Relaxed structures from a DFT study of gaseous AlMe2(SiH3); name: dimethyl(silyl)aluminium

They can include metastable forms and fragments. An ion may have rearranged or come apart. Learned potentials proposed many of the starting structures.

The neutral form of AlMe2(SiH3) (1 Al, 2 C, 9 H and 1 Si atoms, singlet), relaxed in ωB97X-D3(BJ):
13
pbc="F F F"
Al 0.136 0.09 0.052
C 1.33 0.686 -1.375
H 1.062 0.297 -2.371
H 2.375 0.394 -1.167
H 1.327 1.789 -1.44
C 0.584 0.514 1.907
H 0.677 1.606 2.043
H -0.154 0.147 2.638
H 1.566 0.087 2.177
Si -1.886 -1.174 -0.509
H -2.869 -1.263 0.611
H -1.541 -2.579 -0.886
H -2.607 -0.593 -1.68

The cation of AlMe2(SiH3) (1 Al, 2 C, 9 H and 1 Si atoms, charge +1, doublet), relaxed in ωB97X-D3(BJ):
13
pbc="F F F"
Al 0.493 0.24 0.138
C 1.319 0.558 -1.567
H 1.31 -0.343 -2.201
H 2.367 0.866 -1.41
H 0.798 1.362 -2.113
C 0.537 0.295 2.056
H -0.175 1.043 2.443
H 0.278 -0.68 2.501
H 1.551 0.574 2.389
Si -1.948 -0.873 -0.509
H -2.809 -0.536 0.642
H -1.447 -2.265 -0.569
H -2.275 -0.24 -1.802

The anion of AlMe2(SiH3) (1 Al, 2 C, 9 H and 1 Si atoms, charge -1, doublet), relaxed in ωB97X-D3(BJ):
13
pbc="F F F"
Al 0.544 -0.532 0.179
C 1.447 0.438 -1.336
H 1.409 -0.13 -2.284
H 2.511 0.644 -1.117
H 0.954 1.414 -1.516
C 0.546 0.583 1.854
H 0.051 1.557 1.668
H 0.01 0.095 2.687
H 1.573 0.799 2.204
Si -1.793 -1.092 -0.458
H -2.576 -1.857 0.581
H -1.934 -1.965 -1.682
H -2.743 0.046 -0.781
